Relaxed structures from a DFT study of interstitial H in amorphous In-Ga oxide (In:Ga = 2:1)

They can include metastable forms and reference structures, such as a clean host or a free molecule. Learned potentials proposed many of the starting structures, and made any amorphous part.

A periodic cell (Ga24HIn48O108, charge +1), relaxed in r2SCAN:
181
Lattice="13.2038 0 0 0 13.2038 0 0 0 13.2038" pbc="T T T"
O 12.215 0.449 0.041
In 4.08 5.524 0.043
O 11.018 3.004 0.077
O 0.024 5.695 0.12
O 8.475 7.459 0.078
In 7.279 9.076 0.076
In 2.411 1.486 0.157
In 7.67 5.425 0.301
In 5.486 2.464 0.361
O 9.898 5.421 0.52
O 8.883 0.576 0.586
Ga 4.696 10.841 0.588
O 2.904 10.348 0.735
O 5.794 4.434 0.758
In 12.408 10.154 0.831
Ga 12.358 2.061 1.019
In 10.583 12.703 0.975
In 10.317 7.41 1.108
Ga 1.879 11.854 1.128
O 8.328 3.324 1.205
O 12.171 8.193 1.214
Ga 2.833 8.594 1.316
O 3.618 2.62 1.459
O 6.203 0.894 1.561
O 2.657 0.093 2.028
In 0.088 6.508 1.978
O 6.705 6.514 1.956
O 3.783 5.314 2.121
O 0.508 11.205 2.119
In 10.093 4.192 2.244
O 10.909 11.029 2.189
O 7.304 9.366 2.252
O 5.089 11.175 2.365
O 11.735 0.646 2.483
In 7.993 1.488 2.52
O 1.457 8.06 2.496
O 11.994 3.159 2.598
O 11.4 5.961 2.643
O 4.105 8.369 2.641
Ga 5.643 5.188 2.712
Ga 2.856 3.716 2.768
O 9.583 8.221 2.945
In 9.037 10.399 2.902
In 4.813 13.135 2.882
Ga 7.868 7.447 3.035
O 8.699 12.629 3.012
O 1.443 5.195 3.145
O 1.482 2.468 3.254
O 8.791 5.678 3.47
O 9.489 2.496 3.586
O 6.683 3.899 3.593
In 3.047 6.775 3.625
In 12.416 12.124 3.587
Ga 2.062 0.812 3.725
In 5.512 9.555 3.711
Ga 11.112 1.688 3.929
H 8.98 12.775 3.929
O 6.303 0.707 4.231
In 0.13 3.845 4.189
In 0.8 9.134 4.242
O 4.869 5.973 4.295
O 3.827 3.358 4.36
In 10.586 6.566 4.504
O 3.557 0.131 4.577
O 6.997 8.071 4.582
O 12.495 10.44 4.704
O 0.801 13.147 4.744
In 5.72 2.58 4.896
Ga 8.033 4.599 4.896
O 9.627 10.457 4.913
O 11.189 0.009 5.002
O 12.292 7.913 4.974
O 6.63 10.96 5
O 2.341 10.225 5.114
O 1.926 7.514 5.249
O 12.109 2.477 5.332
O 12.161 5.233 5.268
Ga 11.161 9.357 5.523
Ga 5.679 6.925 5.637
O 4.73 8.546 5.617
Ga 6.798 12.703 5.617
O 9.594 5.095 5.821
O 8.442 0.322 5.915
O 7.538 3.05 5.943
In 7.924 9.491 5.928
O 1.395 4.403 6.04
O 9.749 8 6.01
In 2.465 12.123 6.125
In 3.427 4.235 6.229
O 7.108 5.797 6.155
In 0.343 6.468 6.217
Ga 3.123 9.037 6.392
In 9.996 12.163 6.413
In 12.712 0.695 6.456
In 11.09 3.96 6.761
O 4.935 2.853 6.883
O 4.634 5.795 6.965
Ga 8.384 1.849 7.148
O 11.201 10.284 7.146
O 8.474 11.043 7.343
O 5.962 13.098 7.256
O 3.016 0.595 7.398
In 8.836 6.599 7.435
O 3.362 10.644 7.417
O 0.75 12.348 7.439
O 10.156 2.271 7.536
Ga 4.687 1.159 7.726
O 0.494 1.945 7.818
Ga 0.987 3.69 7.824
In 6.254 4.485 7.783
O 7.686 8.462 7.786
O 2.651 7.967 7.851
O 11.322 12.968 7.902
O 12.693 4.673 7.991
O 13.088 7.38 7.984
O 10.143 5.129 8.353
O 2.646 4.234 8.457
In 9.699 9.598 8.502
O 7.531 3.063 8.585
In 12.565 11.24 8.56
O 8.358 0.571 8.687
In 3.766 6.385 8.786
In 7.235 11.945 8.835
O 7.477 5.815 8.94
In 1.559 0.493 8.989
Ga 1.224 8.061 9.102
O 5.755 10.44 9.097
Ga 3.933 10.688 9.121
O 10.081 7.689 9.202
In 10.417 1.137 9.347
In 11.781 6.155 9.255
Ga 6.799 8.886 9.411
O 4.923 1.682 9.516
O 0.654 9.772 9.552
O 5.052 4.847 9.685
O 5.295 7.674 9.656
In 8.875 4.457 9.878
O 8.267 10.332 9.939
O 11.135 10.402 9.887
O 3.128 12.319 9.873
In 7.15 1.699 10.099
In 3.591 3.343 10.299
O 2.44 7.066 10.288
O 0.182 12.4 10.322
O 1.852 2.058 10.418
O 12.148 1.577 10.576
O 9.257 2.541 10.64
Ga 6.395 6.173 10.564
O 13.026 7.22 10.616
O 3.305 9.873 10.659
O 6.571 12.879 10.669
O 7.587 7.853 10.824
O 13.008 4.422 10.93
O 10.313 5.8 10.995
Ga 9.405 7.49 11.024
O 10.199 12.963 10.969
In 4.507 0.089 11.063
In 12.302 9.102 11.077
Ga 0.271 2.66 11.209
In 1.658 11.094 11.183
In 9.666 10.913 11.423
O 7.535 4.91 11.487
In 4.115 8.184 11.49
Ga 12.023 13.087 11.492
In 1.244 5.953 11.661
O 2.845 4.571 11.887
O 10.403 8.731 11.987
O 4.071 1.877 12.078
O 5.404 6.628 12.124
O 7.006 1.797 12.21
In 11.53 4.862 12.442
O 0.518 9.843 12.421
In 9.088 2.379 12.691
O 11.333 11.338 12.658
O 1.988 12.672 12.687
In 7.138 12.859 12.846
O 5.32 9.401 12.88
O 5.056 12.402 12.927
O 8.17 11.006 12.991
O 0.648 2.532 13.115
O 2.851 7.376 13.133

A periodic cell (Ga24HIn48O108, charge +1), relaxed in HSE06:
181
Lattice="13.2038 0 0 0 13.2038 0 0 0 13.2038" pbc="T T T"
O 12.164 0.477 0.004
O 11.011 3.031 0.037
In 4.082 5.532 0.045
O 0.028 5.721 0.102
O 8.479 7.499 0.119
In 7.297 9.112 0.122
In 2.405 1.494 0.162
In 7.673 5.456 0.296
In 5.47 2.473 0.375
O 9.902 5.442 0.534
O 8.877 0.575 0.563
Ga 4.707 10.858 0.605
O 5.8 4.442 0.755
In 12.395 10.154 0.808
O 2.915 10.365 0.76
In 10.581 12.707 0.949
Ga 12.333 2.076 0.986
In 10.31 7.41 1.15
Ga 1.878 11.869 1.116
O 8.346 3.333 1.193
O 12.154 8.2 1.196
Ga 2.839 8.61 1.336
O 3.583 2.661 1.439
O 6.17 0.962 1.634
O 2.652 0.106 2.023
In 0.091 6.515 1.96
O 6.734 6.512 1.969
O 3.79 5.324 2.121
O 0.467 11.255 2.054
In 10.094 4.201 2.244
O 10.873 11.041 2.159
O 7.314 9.405 2.276
O 5.085 11.185 2.387
O 11.721 0.637 2.464
In 8.015 1.493 2.467
O 1.447 8.063 2.498
O 11.988 3.16 2.568
Ga 5.648 5.202 2.715
O 11.416 5.971 2.658
O 4.089 8.395 2.678
Ga 2.855 3.721 2.787
In 9.041 10.417 2.924
In 4.81 13.131 2.924
O 9.579 8.23 2.96
O 8.656 12.646 3.027
O 1.433 5.181 3.128
Ga 7.883 7.443 3.06
O 1.499 2.466 3.305
O 8.816 5.678 3.488
O 9.492 2.481 3.55
O 6.685 3.93 3.616
In 3.05 6.769 3.617
In 12.396 12.11 3.566
Ga 2.03 0.784 3.723
In 5.527 9.559 3.72
Ga 11.102 1.665 3.913
H 8.9 12.809 3.949
In 0.116 3.831 4.174
O 6.226 0.692 4.311
O 4.876 6.006 4.28
In 0.797 9.086 4.282
O 3.849 3.388 4.374
In 10.602 6.548 4.526
O 3.499 0.068 4.575
O 6.999 8.078 4.588
O 12.458 10.38 4.603
O 0.76 13.125 4.727
In 5.737 2.6 4.901
Ga 8.032 4.613 4.913
O 9.612 10.456 4.924
O 12.292 7.888 5.022
O 6.617 10.95 5.038
O 11.18 13.193 4.987
O 1.921 7.468 5.229
O 2.287 10.199 5.188
O 12.09 2.462 5.31
O 12.165 5.205 5.277
Ga 11.15 9.345 5.516
Ga 5.674 6.922 5.641
O 4.743 8.551 5.632
Ga 6.775 12.695 5.657
O 9.597 5.1 5.836
O 8.424 0.31 5.937
O 7.55 3.051 5.942
In 7.922 9.491 5.939
O 1.396 4.395 6.046
O 9.745 7.995 6.002
In 2.469 12.112 6.149
O 7.103 5.801 6.169
In 0.36 6.433 6.198
In 3.421 4.211 6.258
In 12.71 0.681 6.433
Ga 3.159 9.059 6.426
In 9.99 12.162 6.403
In 11.076 3.946 6.766
O 4.944 2.844 6.886
O 4.627 5.779 6.967
O 11.218 10.282 7.128
Ga 8.374 1.848 7.156
O 5.965 13.086 7.304
O 3.036 0.571 7.42
In 8.839 6.602 7.443
O 3.406 10.66 7.436
O 8.492 11.039 7.352
O 0.755 12.342 7.436
O 10.141 2.272 7.546
Ga 4.696 1.16 7.749
O 0.522 1.912 7.771
Ga 0.979 3.664 7.814
In 6.246 4.489 7.797
O 2.674 7.969 7.849
O 7.695 8.463 7.783
O 11.323 12.966 7.875
O 12.66 4.591 8.021
O 13.142 7.286 7.987
O 2.638 4.206 8.447
O 10.134 5.13 8.36
In 9.722 9.603 8.489
In 12.574 11.241 8.547
O 7.511 3.059 8.587
O 8.351 0.576 8.699
In 3.793 6.407 8.791
In 7.254 11.941 8.845
O 7.479 5.804 8.94
In 1.567 0.492 8.98
Ga 1.24 8.045 9.09
O 5.78 10.442 9.128
Ga 3.962 10.702 9.146
In 11.794 6.123 9.243
O 10.101 7.689 9.161
In 10.409 1.128 9.334
Ga 6.822 8.885 9.412
O 4.917 1.699 9.535
O 0.657 9.752 9.527
O 5.043 4.857 9.679
O 5.307 7.684 9.671
In 8.872 4.456 9.878
O 8.295 10.326 9.926
O 11.16 10.396 9.863
O 3.15 12.322 9.898
In 7.144 1.705 10.102
In 3.576 3.354 10.29
O 2.442 7.058 10.28
O 0.196 12.395 10.31
O 1.842 2.068 10.394
O 12.148 1.565 10.54
O 9.236 2.541 10.639
Ga 6.407 6.183 10.568
O 13.017 7.203 10.606
O 3.309 9.872 10.666
O 6.564 12.893 10.659
O 7.614 7.834 10.802
O 13.004 4.416 10.945
O 10.212 12.936 10.927
O 10.318 5.803 10.985
Ga 9.432 7.498 10.973
In 12.319 9.089 11.047
In 4.508 0.106 11.083
Ga 0.257 2.65 11.195
In 1.662 11.094 11.175
In 9.692 10.891 11.406
O 7.551 4.929 11.494
In 4.132 8.198 11.51
Ga 12.019 13.083 11.464
In 1.24 5.935 11.634
O 2.858 4.592 11.879
O 10.411 8.744 11.93
O 4.061 1.878 12.093
O 5.4 6.628 12.118
O 6.992 1.792 12.219
In 11.529 4.893 12.441
O 0.501 9.861 12.393
In 9.079 2.396 12.684
O 11.329 11.345 12.653
O 2.005 12.68 12.678
In 7.158 12.853 12.793
O 5.343 9.419 12.904
O 5.096 12.409 12.936
O 8.178 11.014 12.95
O 0.638 2.508 13.095
O 2.89 7.403 13.15

A periodic cell (Ga24HIn48O108, charge +1), relaxed in r2SCAN:
181
Lattice="13.2038 0 0 0 13.2038 0 0 0 13.2038" pbc="T T T"
O 12.078 0.354 0.054
In 2.41 1.471 0.09
O 11.019 3.002 0.081
In 4.063 5.505 0.054
O 0.051 5.654 0.106
In 7.715 5.301 0.249
O 8.871 0.576 0.444
In 5.515 2.494 0.37
O 9.949 5.482 0.37
Ga 4.738 10.809 0.575
O 2.931 10.337 0.726
O 8.161 7.32 0.766
O 5.808 4.487 0.858
In 12.439 10.168 0.936
Ga 12.314 1.979 1.02
In 10.312 7.436 1.05
O 8.336 3.41 1.093
In 10.468 12.6 1.122
O 12.203 8.173 1.179
Ga 1.93 11.843 1.19
O 3.572 2.701 1.336
Ga 2.831 8.594 1.302
O 6.202 0.896 1.547
O 2.689 0.126 2.042
In 0.053 6.509 1.952
In 10.081 4.178 2.139
O 3.694 5.328 2.13
O 0.63 11.134 2.247
O 6.153 6.733 2.296
H 5.386 7.383 2.285
O 7.291 9.397 2.254
O 11.091 10.958 2.373
O 5.051 11.165 2.369
O 11.808 0.633 2.494
O 1.464 8.076 2.498
In 8.053 1.145 2.596
O 11.965 3.154 2.586
O 11.343 5.941 2.589
O 4.147 8.317 2.614
Ga 2.792 3.696 2.696
O 8.875 12.452 2.675
Ga 5.466 5.078 2.811
Ga 7.836 7.535 2.838
In 4.81 13.132 2.862
O 9.628 8.259 2.957
In 9.081 10.409 2.955
O 1.384 5.218 3.133
O 1.456 2.478 3.248
O 8.623 5.74 3.28
O 9.466 2.416 3.455
O 6.623 3.931 3.626
In 2.933 6.803 3.625
In 12.461 12.123 3.649
In 5.553 9.607 3.734
Ga 2.104 0.852 3.752
Ga 11.106 1.682 3.902
O 6.385 0.651 4.175
O 3.89 3.279 4.194
In 0.089 3.864 4.16
In 0.812 9.232 4.218
In 10.533 6.648 4.401
O 4.631 5.863 4.475
O 3.617 0.19 4.588
O 6.999 8.079 4.57
Ga 7.991 4.652 4.8
O 0.861 13.183 4.789
In 5.761 2.502 4.886
O 12.276 7.968 4.899
O 12.604 10.534 4.928
O 11.243 0.048 5.026
O 9.686 10.45 4.974
O 6.677 10.967 5.01
O 2.411 10.265 5.077
O 12.168 5.294 5.215
O 12.092 2.51 5.318
O 1.897 7.595 5.268
O 9.597 5.099 5.619
Ga 5.667 6.961 5.617
O 4.711 8.566 5.587
Ga 11.214 9.389 5.573
Ga 6.856 12.699 5.619
O 8.457 0.37 5.924
O 7.547 3.075 5.908
In 3.547 4.414 5.948
In 7.955 9.473 5.925
O 1.497 4.468 6.015
O 9.753 7.999 6.021
O 7.093 5.812 6.117
In 2.446 12.134 6.134
In 0.317 6.514 6.194
Ga 3.11 9.051 6.393
In 9.991 12.185 6.354
In 12.723 0.729 6.483
In 11.078 3.998 6.667
O 4.888 2.916 6.81
O 4.666 5.854 7.031
Ga 8.384 1.883 7.124
O 11.201 10.267 7.228
O 5.955 13.151 7.211
O 8.463 11.075 7.331
O 3.017 0.583 7.399
In 8.806 6.618 7.373
O 3.323 10.646 7.436
O 10.148 2.329 7.528
O 0.73 12.363 7.487
Ga 4.668 1.215 7.675
O 0.543 1.998 7.808
Ga 1.056 3.751 7.778
In 6.23 4.518 7.771
O 7.697 8.486 7.829
O 12.716 4.705 7.893
O 2.655 7.99 7.877
O 11.302 12.971 7.898
O 13.089 7.424 7.972
O 10.127 5.17 8.217
In 9.674 9.615 8.512
O 7.51 3.095 8.552
O 2.599 4.334 8.602
In 12.529 11.245 8.626
O 8.333 0.6 8.673
In 3.709 6.354 8.811
In 7.204 11.969 8.801
O 7.49 5.857 8.938
In 1.563 0.501 8.987
Ga 1.209 8.108 9.115
O 5.729 10.457 9.111
Ga 3.902 10.688 9.139
In 11.807 6.145 9.182
O 10.096 7.69 9.164
In 10.399 1.148 9.305
O 4.91 1.708 9.473
Ga 6.803 8.915 9.461
O 0.619 9.79 9.616
O 5.064 4.851 9.701
O 5.345 7.675 9.706
In 8.888 4.432 9.776
O 8.229 10.328 9.93
O 3.101 12.32 9.895
O 11.092 10.32 9.995
In 7.125 1.727 10.076
In 3.58 3.341 10.301
O 2.432 7.111 10.314
O 0.144 12.416 10.359
O 1.869 2.001 10.474
O 12.121 1.625 10.563
O 9.248 2.539 10.592
Ga 6.36 6.133 10.562
O 12.996 7.217 10.616
O 6.569 12.9 10.647
O 3.289 9.878 10.685
O 13.046 4.417 10.889
O 10.346 5.696 10.857
Ga 9.454 7.387 10.892
O 10.232 12.942 10.906
In 4.514 0.091 11.036
O 7.648 7.892 11.022
Ga 0.282 2.658 11.195
In 12.237 9.05 11.214
In 1.626 11.095 11.212
O 7.562 4.922 11.43
In 9.607 10.983 11.418
In 4.107 8.177 11.5
Ga 12.001 13.168 11.481
In 1.247 5.952 11.643
O 2.843 4.565 11.892
O 4.106 1.871 12.062
O 5.397 6.594 12.137
O 10.326 8.431 12.145
O 6.975 1.851 12.175
In 11.562 4.838 12.387
O 0.472 9.877 12.471
In 9.101 2.369 12.645
O 1.95 12.648 12.738
O 11.11 11.156 12.835
In 7.115 12.872 12.835
O 5.32 9.332 12.907
O 8.059 10.958 12.878
O 5.046 12.376 12.905
O 0.597 2.443 13.099
O 2.849 7.362 13.14
In 7.323 9 13.128

A periodic cell (Ga24HIn48O108, charge +1), relaxed in HSE06:
181
Lattice="13.2038 0 0 0 13.2038 0 0 0 13.2038" pbc="T T T"
O 12.029 0.351 0.024
O 11.016 3.01 0.043
In 2.408 1.464 0.105
In 4.067 5.526 0.059
O 0.046 5.705 0.081
In 7.718 5.322 0.234
O 8.849 0.582 0.438
In 5.498 2.498 0.379
O 9.976 5.508 0.375
Ga 4.747 10.822 0.583
O 5.805 4.492 0.848
O 8.165 7.331 0.757
O 2.944 10.346 0.759
In 12.417 10.17 0.926
Ga 12.285 1.966 0.989
O 8.355 3.468 1.058
In 10.322 7.442 1.052
In 10.446 12.596 1.118
O 12.198 8.19 1.24
Ga 1.925 11.848 1.18
O 3.552 2.707 1.334
Ga 2.852 8.603 1.329
O 6.178 0.929 1.587
In 0.057 6.51 1.941
O 2.684 0.126 2.041
In 10.081 4.186 2.125
O 3.699 5.327 2.133
O 0.598 11.167 2.2
O 6.161 6.738 2.307
H 5.4 7.386 2.303
O 7.315 9.399 2.265
O 11.081 10.966 2.372
O 5.069 11.172 2.378
O 11.799 0.616 2.474
O 1.474 8.07 2.511
In 8.033 1.089 2.612
O 11.948 3.137 2.559
O 11.366 5.92 2.608
O 4.159 8.32 2.64
O 8.848 12.415 2.641
Ga 2.795 3.691 2.709
Ga 5.468 5.084 2.809
Ga 7.848 7.535 2.845
In 4.802 13.126 2.883
O 9.638 8.248 2.953
In 9.106 10.391 2.965
O 1.377 5.199 3.118
O 1.47 2.478 3.294
O 8.635 5.748 3.289
O 9.457 2.371 3.397
O 6.625 3.958 3.642
In 2.935 6.794 3.618
In 12.455 12.105 3.638
In 5.581 9.608 3.734
Ga 2.086 0.828 3.754
Ga 11.094 1.659 3.879
In 0.061 3.851 4.128
O 6.364 0.65 4.203
O 3.915 3.288 4.193
In 0.806 9.18 4.261
In 10.544 6.634 4.405
O 4.626 5.872 4.478
O 3.587 0.145 4.581
O 7.003 8.088 4.576
Ga 7.993 4.672 4.81
O 0.843 13.162 4.786
In 5.785 2.52 4.887
O 12.265 7.941 4.94
O 12.585 10.492 4.879
O 11.241 0.029 5.014
O 9.677 10.443 4.983
O 6.668 10.963 5.037
O 2.366 10.24 5.138
O 12.188 5.265 5.227
O 12.068 2.496 5.292
O 1.893 7.554 5.254
O 9.613 5.091 5.606
Ga 5.665 6.962 5.615
O 4.723 8.57 5.599
Ga 11.203 9.376 5.581
Ga 6.848 12.696 5.642
O 8.452 0.363 5.938
O 7.561 3.075 5.901
In 3.557 4.413 5.937
In 7.954 9.478 5.936
O 1.521 4.481 6.043
O 9.739 7.993 6.019
O 7.094 5.821 6.128
In 0.336 6.482 6.183
In 2.444 12.122 6.151
Ga 3.141 9.064 6.424
In 9.989 12.187 6.351
In 12.723 0.725 6.464
In 11.073 3.991 6.668
O 4.894 2.916 6.803
O 4.662 5.84 7.036
Ga 8.379 1.887 7.127
O 11.207 10.262 7.23
O 5.963 13.159 7.231
O 8.473 11.082 7.335
O 3.036 0.56 7.408
In 8.8 6.631 7.38
O 10.134 2.342 7.541
O 3.361 10.658 7.453
O 0.73 12.362 7.489
Ga 4.674 1.222 7.685
O 0.576 1.984 7.762
Ga 1.056 3.747 7.783
In 6.222 4.531 7.787
O 7.71 8.5 7.838
O 12.687 4.648 7.922
O 2.664 7.988 7.878
O 11.302 12.978 7.88
O 13.121 7.364 7.964
O 10.11 5.183 8.207
In 9.683 9.62 8.514
O 7.493 3.103 8.555
O 2.576 4.347 8.64
In 12.528 11.252 8.623
O 8.325 0.614 8.682
In 3.708 6.355 8.814
In 7.216 11.976 8.807
O 7.488 5.861 8.936
In 1.574 0.505 8.969
Ga 1.21 8.095 9.108
O 5.747 10.468 9.139
In 11.801 6.138 9.162
O 10.107 7.7 9.165
Ga 3.921 10.703 9.16
In 10.386 1.153 9.294
O 4.902 1.728 9.481
Ga 6.817 8.923 9.47
O 0.615 9.78 9.595
O 5.058 4.862 9.701
O 5.353 7.686 9.716
In 8.884 4.438 9.77
O 8.253 10.349 9.917
O 3.115 12.328 9.91
O 11.103 10.318 9.996
In 7.118 1.741 10.078
In 3.566 3.353 10.305
O 2.437 7.112 10.316
O 0.15 12.417 10.349
O 1.862 2.009 10.444
O 12.121 1.63 10.53
O 9.224 2.546 10.597
Ga 6.352 6.143 10.557
O 13.002 7.207 10.588
O 6.558 12.924 10.637
O 3.285 9.884 10.693
O 10.353 5.687 10.841
O 13.055 4.406 10.914
Ga 9.468 7.384 10.89
O 10.248 12.934 10.873
In 4.513 0.111 11.045
O 7.67 7.921 11.021
Ga 0.282 2.648 11.187
In 12.244 9.031 11.186
In 1.618 11.097 11.201
O 7.575 4.963 11.422
In 9.614 10.995 11.405
Ga 12.004 13.19 11.45
In 4.112 8.189 11.508
In 1.246 5.935 11.615
O 2.857 4.585 11.897
O 4.089 1.87 12.075
O 5.392 6.603 12.13
O 10.374 8.389 12.143
O 6.956 1.857 12.18
In 11.565 4.853 12.382
O 0.43 9.908 12.446
In 9.087 2.378 12.649
O 1.96 12.647 12.732
O 8.036 10.96 12.83
In 7.118 12.876 12.806
O 5.329 9.344 12.918
O 11.04 11.131 12.875
O 5.068 12.381 12.904
O 0.59 2.401 13.086
In 7.324 9.012 13.134
O 2.886 7.388 13.16

A periodic cell (Ga24HIn48O108, charge +1), relaxed in r2SCAN:
181
Lattice="13.2038 0 0 0 13.2038 0 0 0 13.2038" pbc="T T T"
O 10.95 2.968 0.043
In 2.311 1.49 0.122
In 4.046 5.527 0.052
O 8.321 7.415 0.08
In 7.208 9.101 0.113
O 0.235 5.392 0.271
In 7.515 5.469 0.285
In 5.365 2.454 0.373
O 0.581 2.611 0.368
H 0.683 3.591 0.414
O 8.825 0.664 0.515
Ga 4.665 10.879 0.552
O 10.299 5.651 0.725
O 2.873 10.389 0.695
O 5.703 4.414 0.796
In 10.247 7.694 0.816
In 12.44 10.149 0.947
Ga 12.147 1.938 1.069
O 8.351 3.689 1.065
O 12.219 8.116 1.086
In 10.411 12.581 1.083
Ga 1.864 11.879 1.186
Ga 2.824 8.635 1.276
O 3.457 2.728 1.355
O 6.138 0.918 1.59
O 2.607 0.16 2.047
In 0.041 6.517 1.983
O 6.661 6.495 2.049
O 3.754 5.377 2.133
In 10.032 4.236 2.262
O 7.307 9.315 2.267
O 0.62 11.107 2.267
O 5.076 11.179 2.334
O 11.093 10.916 2.394
O 11.671 0.569 2.453
O 1.436 8.105 2.451
O 11.82 3.051 2.626
O 4.105 8.399 2.597
O 8.815 12.347 2.618
In 7.997 1.025 2.674
Ga 2.756 3.761 2.749
Ga 5.583 5.167 2.752
O 9.641 8.203 2.811
In 4.744 13.122 2.879
Ga 7.939 7.406 3.015
In 9.103 10.341 2.954
O 11.771 5.598 3.11
O 1.452 5.249 3.198
O 1.403 2.585 3.394
O 9.36 2.366 3.467
O 8.892 5.696 3.526
In 3.017 6.845 3.561
In 12.415 12.104 3.634
O 6.677 3.984 3.656
In 5.562 9.548 3.669
Ga 2.034 0.928 3.76
Ga 11.03 1.677 3.901
In 13.107 4.033 4.12
O 6.343 0.604 4.199
O 3.917 3.3 4.179
In 0.883 9.307 4.151
O 4.742 5.93 4.413
O 3.557 0.241 4.572
O 7.053 8.028 4.576
In 10.684 6.492 4.651
O 0.813 13.159 4.732
In 5.78 2.515 4.834
Ga 8.049 4.595 4.918
O 12.62 10.513 4.918
O 11.203 0.034 4.998
O 12.384 7.943 4.956
O 2.494 10.308 5.02
O 9.701 10.375 4.969
O 6.691 10.915 4.977
O 2.009 7.693 5.198
O 12.027 2.537 5.303
Ga 5.728 6.953 5.647
O 4.795 8.58 5.606
Ga 11.254 9.346 5.576
Ga 6.843 12.64 5.624
O 12.261 5.271 5.729
O 8.446 0.315 5.907
O 7.549 3.006 5.901
In 3.63 4.468 5.882
O 9.621 4.999 5.879
In 7.96 9.446 5.933
O 1.581 4.643 6.02
O 9.824 7.931 6.032
In 2.466 12.134 6.091
O 7.136 5.787 6.154
In 0.513 6.66 6.218
In 9.986 12.141 6.338
In 12.72 0.707 6.402
Ga 3.161 9.056 6.351
O 4.909 2.913 6.782
In 11.133 3.877 6.877
O 4.705 5.876 7.008
Ga 8.341 1.825 7.123
O 11.22 10.211 7.224
O 5.975 13.118 7.218
O 8.471 11.038 7.329
O 3.117 0.484 7.396
O 3.304 10.622 7.429
O 0.747 12.345 7.434
O 0.777 1.931 7.507
O 10.1 2.23 7.548
In 8.91 6.553 7.46
Ga 1.213 3.712 7.595
Ga 4.719 1.222 7.658
In 6.239 4.498 7.789
O 2.587 7.95 7.796
O 7.715 8.435 7.787
O 11.304 12.948 7.846
O 0.001 7.088 8.149
O 12.795 4.081 8.434
O 10.269 5.082 8.423
O 7.494 3.041 8.543
O 2.674 4.353 8.525
In 9.69 9.581 8.532
In 12.534 11.274 8.579
O 8.282 0.545 8.679
In 3.702 6.348 8.776
In 7.196 11.924 8.817
In 1.621 0.491 8.899
O 7.537 5.78 8.925
Ga 1.242 8.09 9.146
O 5.719 10.423 9.083
Ga 3.893 10.684 9.124
O 10.114 7.647 9.191
In 10.281 1.044 9.293
In 11.859 6.044 9.428
Ga 6.773 8.864 9.383
O 4.883 1.719 9.47
O 5.264 7.662 9.642
O 0.604 9.781 9.569
O 5.07 4.858 9.699
In 8.878 4.41 9.885
O 8.243 10.328 9.925
O 11.102 10.411 9.947
O 3.091 12.326 9.9
Ga 0.002 3.044 10.025
In 7.088 1.722 10.093
O 1.67 2.208 10.193
O 12.012 1.73 10.337
In 3.526 3.379 10.282
O 2.436 7.107 10.304
O 0.176 12.507 10.298
Ga 6.373 6.153 10.548
O 9.143 2.481 10.644
O 3.249 9.881 10.66
O 6.544 12.894 10.653
O 12.999 7.276 10.787
O 7.566 7.814 10.769
Ga 9.367 7.409 10.939
In 4.503 0.123 11.023
O 12.935 4.609 10.95
O 10.301 12.943 10.96
O 10.264 5.728 11.061
In 12.248 9.145 11.148
In 1.619 11.153 11.189
Ga 12.08 0.16 11.401
In 9.605 10.966 11.428
O 7.509 4.904 11.472
In 4.112 8.187 11.463
In 1.264 6.047 11.751
O 2.811 4.599 11.888
O 3.931 1.887 12.014
O 10.328 8.613 11.985
O 5.4 6.625 12.143
O 6.861 1.839 12.21
O 0.436 9.988 12.448
In 11.571 4.829 12.541
In 8.959 2.485 12.71
O 1.871 12.71 12.739
O 5.252 9.405 12.877
O 8.011 11.013 12.883
O 11.004 11.09 12.943
O 4.984 12.458 12.914
In 7.083 12.909 12.865
O 2.806 7.395 13.105
O 12.156 0.379 13.2
